Relaxed structures: Fm-3m TaC(100) on I4/mmm Ca2ZnN2(001)

5 cells of TaC(100) on 4 of Ca2ZnN2(001), with [031] along [010]; the film is strained by +1.2% and +1.2% in the plane and −0.1% along its normal. The learned potential PET-MAD placed the film on the substrate, for up to three pairs of terminations. DFT then relaxed up to 6 Å on each side of the interface, with the rest of the substrate held and the rest of the film rigid, and the same atoms of each slab alone.

The interface (30 C, 32 Ca, 32 N, 30 Ta and 16 Zn atoms), relaxed in r2SCAN+rVV10:
140
Lattice="7.1265 0 0 0 7.1265 0 0 0 50.4" pbc="T T F"
Ca 0.001 0.002 6.771
Ca 3.565 0.002 6.771
Ca 0.001 3.565 6.771
Ca 3.565 3.565 6.771
N 1.78 1.784 7.013
N 5.343 1.784 7.013
N 1.78 5.347 7.013
N 5.343 5.347 7.013
Zn 1.783 1.784 8.839
Zn 5.346 1.784 8.839
Zn 1.783 5.347 8.839
Zn 5.346 5.347 8.839
N 1.784 1.78 10.659
N 5.347 1.78 10.659
N 1.784 5.343 10.659
N 5.347 5.343 10.659
Ca 0 3.562 10.862
Ca 3.564 3.562 10.862
Ca 0 7.126 10.862
Ca 3.564 7.126 10.862
Ca 1.782 1.782 13.028
Ca 5.345 1.782 13.028
Ca 1.782 5.345 13.028
Ca 5.345 5.345 13.028
N 0 0 13.241
N 3.563 0 13.241
N 0 3.563 13.241
N 3.563 3.563 13.241
Zn 0 0 15.067
Zn 3.563 0 15.067
Zn 0 3.563 15.067
Zn 3.563 3.563 15.067
N 0 0 16.894
N 3.563 0 16.894
N 0 3.563 16.894
N 3.563 3.563 16.894
Ca 1.782 1.782 17.106
Ca 5.345 1.782 17.106
Ca 1.782 5.345 17.106
Ca 5.345 5.345 17.106
Ca 0 0 19.293
Ca 3.563 0 19.293
Ca 0 3.563 19.293
Ca 3.563 3.563 19.293
N 1.782 1.782 19.506
N 5.345 1.782 19.506
N 1.782 5.345 19.506
N 5.345 5.345 19.506
Zn 1.782 1.782 21.332
Zn 5.345 1.782 21.332
Zn 1.782 5.345 21.332
Zn 5.345 5.345 21.332
N 1.782 1.782 23.158
N 5.345 1.782 23.158
N 1.782 5.345 23.158
N 5.345 5.345 23.158
Ca 0 0 23.371
Ca 3.563 0 23.371
Ca 0 3.563 23.371
Ca 3.563 3.563 23.371
Ca 1.77 1.79 25.574
Ca 5.355 1.795 25.573
Ca 1.771 5.341 25.579
Ca 5.35 5.333 25.578
N 0.003 3.554 25.717
N 3.574 3.569 25.662
N 0.008 7.115 25.666
N 3.563 0 26.208
Zn 7.088 0.059 27.477
Zn 3.531 3.519 27.473
Zn 7.112 3.607 27.531
Zn 3.573 0.001 28.036
N 6.971 0.195 29.26
N 3.429 3.389 29.256
N 7.097 3.667 29.328
Ca 1.534 1.724 29.726
Ca 5.272 2.047 29.748
Ca 1.925 5.049 29.752
Ca 5.637 5.522 29.777
N 3.548 7.06 30.021
Ta 3.562 7.056 32.005
C 1.444 0.644 32.392
C 4.311 2.05 32.39
C 2.847 4.907 32.391
C 5.714 6.306 32.391
C 0.019 3.469 32.453
Ta 6.455 1.322 32.628
Ta 2.164 2.788 32.636
Ta 5 4.169 32.633
Ta 0.71 5.611 32.639
C 3.58 7.04 34.62
Ta 1.512 0.597 34.698
C 6.442 1.332 34.675
Ta 4.269 1.982 34.697
C 2.16 2.771 34.678
Ta 0.017 3.471 34.736
C 5.003 4.178 34.676
Ta 2.896 4.97 34.7
C 0.722 5.616 34.678
Ta 5.65 6.352 34.697
C 1.443 0.625 36.91
Ta 6.425 1.334 36.869
C 4.294 2.05 36.909
Ta 2.161 2.758 36.871
C 0.018 3.476 36.922
Ta 5.003 4.194 36.87
C 2.869 4.9 36.91
Ta 0.735 5.618 36.871
C 5.719 6.327 36.909
Ta 3.582 7.038 36.925
Ta 1.443 0.625 39.115
C 6.432 1.338 39.115
Ta 4.294 2.051 39.115
C 2.156 2.763 39.115
Ta 0.018 3.476 39.115
C 5.007 4.189 39.115
Ta 2.869 4.901 39.115
C 0.731 5.614 39.115
Ta 5.719 6.327 39.115
C 3.582 7.039 39.115
Ta 6.432 1.337 41.282
Ta 2.156 2.762 41.282
Ta 5.007 4.188 41.282
Ta 0.731 5.613 41.282
Ta 3.581 7.038 41.282
C 1.443 0.625 41.356
C 4.293 2.05 41.356
C 0.018 3.476 41.356
C 2.868 4.901 41.356
C 5.719 6.326 41.356
Ta 1.447 0.629 43.408
Ta 4.297 2.054 43.408
Ta 0.021 3.479 43.408
Ta 2.872 4.905 43.408
Ta 5.723 6.33 43.408
C 6.435 1.339 43.622
C 2.159 2.764 43.622
C 5.01 4.189 43.622
C 0.734 5.615 43.622
C 3.585 7.04 43.622

The strained slab of Fm-3m TaC(100) alone (30 C and 30 Ta atoms), relaxed in r2SCAN+rVV10:
60
Lattice="7.1265 0 0 0 7.1265 0 0 0 25.6" pbc="T T F"
C 1.45 0.621 7.214
C 4.301 2.046 7.214
C 0.025 3.472 7.214
C 2.875 4.897 7.214
C 5.726 6.322 7.214
Ta 6.439 1.334 7.391
Ta 2.163 2.759 7.391
Ta 5.013 4.184 7.391
Ta 0.737 5.61 7.391
Ta 3.588 7.035 7.391
C 6.438 1.333 9.448
C 2.163 2.759 9.448
C 5.013 4.184 9.448
C 0.737 5.609 9.448
C 3.588 7.035 9.448
Ta 1.45 0.621 9.514
Ta 4.3 2.046 9.514
Ta 0.024 3.471 9.514
Ta 2.875 4.897 9.514
Ta 5.726 6.322 9.514
C 1.45 0.621 11.712
Ta 6.438 1.334 11.664
C 4.3 2.047 11.712
Ta 2.162 2.759 11.664
C 0.024 3.472 11.712
Ta 5.013 4.184 11.664
C 2.875 4.897 11.712
Ta 0.737 5.61 11.664
C 5.726 6.323 11.712
Ta 3.588 7.035 11.664
Ta 1.45 0.621 13.906
C 6.439 1.334 13.906
Ta 4.301 2.046 13.906
C 2.163 2.759 13.906
Ta 0.025 3.472 13.906
C 5.014 4.184 13.906
Ta 2.876 4.897 13.906
C 0.738 5.61 13.906
Ta 5.726 6.322 13.906
C 3.588 7.035 13.906
C 1.45 0.621 16.147
Ta 6.439 1.333 16.073
C 4.3 2.046 16.147
Ta 2.163 2.758 16.073
C 0.024 3.471 16.147
Ta 5.013 4.183 16.073
C 2.875 4.897 16.147
Ta 0.737 5.609 16.073
C 5.726 6.322 16.147
Ta 3.588 7.034 16.073
Ta 1.454 0.624 18.199
Ta 4.304 2.05 18.199
Ta 0.028 3.475 18.199
Ta 2.879 4.9 18.199
Ta 5.729 6.326 18.199
C 6.442 1.334 18.413
C 2.166 2.76 18.413
C 5.017 4.185 18.413
C 0.741 5.61 18.413
C 3.591 7.036 18.413
